Relaxed surfaces of Sn3O4 (P21/c)

Miller indices refer to the conventional cell with roughly a = 8.2 Å, b = 4.9 Å, c = 5.8 Å, beta = 94.8°. A slab's termination, or an adsorbate's site, needn't be the most stable one. Unless it was free, the lattice is the bulk crystal's, which may come from another functional.

A (100) slab (8 O and 6 Sn atoms), relaxed in r2SCAN+rVV10:
14
Lattice="4.8433 0 0 0 5.751 0 0 0 19.5747" pbc="T T F"
Sn 4.833 1.205 7.139
Sn 2.432 4.081 7.139
O 1.557 2.318 7.915
O 0.865 5.194 7.915
O 3.891 0.965 8.999
O 3.374 3.841 8.999
Sn 2.422 2.187 9.787
Sn 0 5.062 9.787
O 1.469 0.533 10.575
O 0.953 3.409 10.575
O 3.286 2.056 11.66
O 3.979 4.931 11.66
Sn 2.412 0.293 12.436
Sn 0.01 3.169 12.436

A (100) slab with CO added as an adsorbate (1 C, 17 O and 12 Sn atoms), relaxed in r2SCAN+rVV10 with the first 16 atoms held:
30
Lattice="4.8433 5.751 0 -4.8433 5.751 0 0 0 19.5747" pbc="T T F"
Sn -0.01 1.205 5.889
Sn -2.412 4.081 5.889
Sn 2.432 4.081 5.889
Sn -0.01 6.956 5.889
O 1.557 2.318 6.665
O -3.979 5.194 6.665
O 0.865 5.194 6.665
O 1.557 8.069 6.665
O -1.469 3.841 7.749
O -0.953 6.716 7.749
O 3.891 6.716 7.749
O -1.469 9.592 7.749
Sn 0 5.062 8.537
Sn -2.422 7.938 8.537
Sn 2.422 7.938 8.537
Sn 0 10.814 8.537
O 0.955 3.41 9.316
O -3.375 6.283 9.326
O 1.465 6.289 9.331
O 0.954 9.162 9.328
O -1.551 2.056 10.406
O -0.863 4.924 10.414
O 3.971 4.93 10.408
O -1.554 7.799 10.407
Sn 0.021 3.161 11.186
Sn -2.431 6.037 11.181
Sn 2.413 6.056 11.189
Sn 0.002 8.92 11.179
C -2.353 3.492 13.738
O -2.762 3.736 14.76
